Relaxed surfaces of U2Ru5In (Pbam)

Miller indices refer to the conventional cell with roughly a = 5.7 Å, b = 11.3 Å, c = 4.2 Å. A slab's termination, or an adsorbate's site, needn't be the most stable one. Unless it was free, the lattice is the bulk crystal's, which may come from another functional.

A (041) slab (10 In, 50 Ru and 20 U atoms), relaxed in r2SCAN:
80
Lattice="5.6608 0 0 0 20.0806 0 0 0 25.0173" pbc="T T F"
Ru 4.977 0.268 7.585
U 3.685 1.99 7.574
Ru 3.514 10.309 7.585
U 4.806 12.03 7.574
In 5.62 4.796 7.674
Ru 0.776 9.301 7.681
In 2.871 14.836 7.674
Ru 2.054 19.341 7.681
Ru 1.514 2.266 7.829
Ru 1.316 12.307 7.829
Ru 4.35 7.344 7.937
U 1.986 7.493 7.857
Ru 4.141 17.384 7.937
U 0.845 17.533 7.857
Ru 2.784 4.759 8.07
Ru 0.046 14.799 8.07
U 4.716 8.863 10.034
U 3.775 18.903 10.034
In 5.646 1.437 10.114
In 2.845 11.477 10.114
Ru 4.513 3.951 10.182
Ru 0.302 6.413 10.226
Ru 3.11 6.482 10.206
Ru 3.978 13.992 10.182
Ru 2.528 16.453 10.226
Ru 5.381 16.522 10.206
Ru 2.835 1.312 10.303
U 1.833 4.037 10.261
Ru 1.592 9.004 10.317
Ru 5.657 11.352 10.303
U 0.997 14.077 10.261
Ru 1.239 19.044 10.317
U 4.609 5.405 12.363
U 3.882 15.446 12.363
Ru 4.487 0.492 12.512
Ru 0.348 3.01 12.482
Ru 3.178 2.995 12.535
Ru 1.656 5.513 12.505
Ru 0 8.022 12.509
In 2.83 8.022 12.509
Ru 4.005 10.532 12.512
Ru 2.482 13.05 12.482
Ru 5.313 13.035 12.535
Ru 1.174 15.553 12.505
In 0 18.063 12.509
Ru 2.83 18.063 12.509
U 1.779 0.599 12.654
U 1.052 10.64 12.654
Ru 0.004 4.693 14.714
Ru 4.069 7.041 14.701
Ru 2.826 14.733 14.714
Ru 4.422 17.082 14.701
U 4.664 1.967 14.756
Ru 1.682 2.053 14.836
Ru 2.551 9.563 14.811
Ru 5.358 9.632 14.792
U 3.827 12.008 14.756
Ru 1.148 12.094 14.836
Ru 0.28 19.603 14.811
Ru 3.133 19.672 14.792
In 2.816 4.568 14.903
In 0.014 14.608 14.903
U 0.944 7.182 14.983
U 1.886 17.222 14.983
Ru 5.615 1.246 16.947
Ru 2.877 11.286 16.947
Ru 1.311 8.701 17.08
Ru 1.52 18.741 17.08
Ru 4.344 3.738 17.189
U 3.675 8.552 17.16
Ru 4.147 13.778 17.189
U 4.816 18.593 17.16
In 2.789 1.209 17.343
Ru 4.884 6.744 17.336
In 0.041 11.249 17.343
Ru 3.607 16.784 17.336
U 0.855 4.015 17.443
Ru 2.147 5.736 17.432
U 1.976 14.055 17.443
Ru 0.684 15.777 17.432

A (201) slab (10 In, 50 Ru and 20 U atoms), relaxed in r2SCAN:
80
Lattice="10.0611 0 0 0 11.2474 0 0 0 25.3823" pbc="T T F"
U 6.984 1.651 7.569
U 1.953 3.972 7.569
Ru 2.267 6.11 7.712
Ru 7.298 10.761 7.712
In 9.98 0.046 7.766
In 4.949 5.578 7.766
Ru 2.232 1.599 7.883
Ru 4.692 2.72 7.942
Ru 9.723 2.904 7.942
Ru 7.262 4.025 7.883
Ru 9.449 5.901 7.993
Ru 4.418 10.97 7.993
Ru 5.821 8.377 8.114
Ru 0.79 8.494 8.114
U 7.716 7.284 8.206
U 2.686 9.587 8.206
U 3.703 1.612 10.047
U 8.734 4.011 10.047
Ru 8.906 1.261 10.202
Ru 1.254 2.831 10.178
Ru 6.284 2.793 10.178
Ru 3.876 4.362 10.202
In 1.427 5.661 10.284
In 6.457 11.21 10.284
Ru 6.371 5.644 10.38
Ru 1.34 11.227 10.38
Ru 9.136 7.139 10.565
U 4.232 7.181 10.626
Ru 4.106 9.733 10.565
U 9.263 9.69 10.626
Ru 6.66 8.404 10.696
Ru 1.629 8.467 10.696
U 0.318 1.556 12.382
Ru 2.874 2.846 12.431
Ru 7.905 2.778 12.431
U 5.348 4.068 12.382
Ru 5.427 1.376 12.48
Ru 0.396 4.248 12.48
In 3.058 0 12.691
Ru 8.089 0 12.691
Ru 3.058 5.624 12.691
In 8.089 5.624 12.691
Ru 5.721 6.999 12.902
Ru 0.69 9.872 12.902
U 0.768 7.179 13
Ru 3.242 8.401 12.952
Ru 8.273 8.47 12.952
U 5.799 9.692 13
Ru 4.488 2.78 14.687
Ru 9.518 2.844 14.687
Ru 2.011 1.515 14.818
U 6.915 1.557 14.756
U 1.885 4.066 14.756
Ru 7.042 4.109 14.818
Ru 4.777 0.02 15.002
Ru 9.807 5.604 15.002
In 9.721 0.038 15.098
In 4.69 5.586 15.098
Ru 2.241 6.885 15.181
Ru 4.863 8.417 15.204
Ru 9.894 8.454 15.204
Ru 7.272 9.986 15.181
U 7.444 7.236 15.335
U 2.413 9.635 15.335
U 3.431 1.66 17.176
U 8.462 3.963 17.176
Ru 5.326 2.754 17.269
Ru 0.296 2.87 17.269
Ru 1.698 0.277 17.389
Ru 6.729 5.346 17.389
Ru 6.455 8.344 17.44
Ru 1.425 8.528 17.44
Ru 8.916 7.223 17.499
Ru 3.885 9.648 17.499
In 1.167 5.669 17.617
In 6.198 11.202 17.617
Ru 8.88 0.487 17.67
Ru 3.85 5.137 17.67
U 4.163 7.275 17.813
U 9.194 9.596 17.813

A (010) slab (4 In, 20 Ru and 8 U atoms), relaxed in r2SCAN:
32
Lattice="5.6608 0 0 0 8.3176 0 0 0 26.6674" pbc="T T F"
In 5.142 6.238 7.692
Ru 2.276 6.238 8.16
Ru 4.452 0.048 9.333
U 1.694 0.109 9.272
U 1.694 4.05 9.272
Ru 4.452 4.11 9.333
Ru 2.986 2.079 10.385
Ru 0.446 6.238 10.423
Ru 0.317 2.079 10.468
Ru 3.173 6.238 10.631
U 4.614 4.231 11.785
U 4.614 8.245 11.785
Ru 1.604 4.169 12.022
Ru 1.604 8.307 12.022
In 2.84 2.079 13.263
Ru 5.639 2.079 13.323
Ru 0.022 6.238 13.345
In 2.821 6.238 13.404
Ru 4.057 0.01 14.646
Ru 4.057 4.149 14.646
U 1.047 0.073 14.883
U 1.047 4.086 14.883
Ru 2.488 2.079 16.036
Ru 5.215 2.079 16.244
Ru 5.344 6.238 16.2
Ru 2.674 6.238 16.282
Ru 1.208 4.207 17.334
Ru 1.208 8.269 17.334
U 3.966 4.268 17.395
U 3.966 8.208 17.395
Ru 3.385 2.079 18.507
In 0.519 2.079 18.975

A (031) slab (8 In, 40 Ru and 16 U atoms), relaxed in r2SCAN:
64
Lattice="5.6608 0 0 0 16.7977 0 0 0 26.5139" pbc="T T F"
Ru 2.046 16.511 7.799
U 0.729 14.836 8.08
In 2.81 12.052 8.233
Ru 4.119 14.532 8.225
U 4.803 9.298 8.515
Ru 3.507 7.583 8.733
Ru 1.315 9.567 8.724
Ru 0.017 12.07 8.686
Ru 0.748 6.578 8.891
U 2.032 4.876 9.343
Ru 4.295 4.617 9.355
In 0.116 2.214 9.477
Ru 2.974 1.842 9.844
U 3.855 16.445 10.076
Ru 1.118 16.582 10.345
Ru 2.496 14.048 10.58
Ru 5.333 14.115 10.597
Ru 3.946 11.585 10.837
U 0.978 11.687 10.91
In 2.836 9.075 11.091
U 4.727 6.433 11.298
Ru 5.645 9.006 11.295
Ru 1.541 6.651 11.546
Ru 3.145 4.074 11.795
Ru 0.339 4.032 11.89
Ru 4.56 1.629 12.222
U 1.802 1.722 12.325
Ru 2.781 15.94 12.643
In 5.626 15.943 12.7
U 3.839 13.325 12.808
Ru 1.152 13.449 12.951
Ru 2.449 10.958 13.223
Ru 5.279 10.958 13.291
Ru 3.982 8.467 13.563
U 1.009 8.591 13.706
In 2.796 5.974 13.814
Ru 5.612 5.977 13.871
U 4.632 3.397 14.189
Ru 1.729 3.49 14.292
Ru 3.17 1.087 14.624
Ru 0.315 1.044 14.719
Ru 4.372 15.266 14.968
Ru 2.815 12.911 15.219
U 1.897 15.483 15.216
In 0.005 12.841 15.423
U 3.809 10.23 15.604
Ru 1.116 10.331 15.677
Ru 2.503 7.802 15.917
Ru 5.326 7.868 15.934
Ru 3.948 5.335 16.169
U 1.025 5.472 16.438
Ru 0.144 3.276 16.67
In 2.946 2.905 17.037
U 4.862 0.243 17.171
Ru 1.464 0.502 17.159
Ru 3.578 15.338 17.623
Ru 2.848 9.846 17.828
Ru 4.145 12.349 17.79
Ru 0.677 14.334 17.781
U 1.972 12.619 17.999
Ru 1.289 7.385 18.289
In 5.641 9.865 18.281
U 3.559 7.081 18.434
Ru 4.877 5.405 18.715
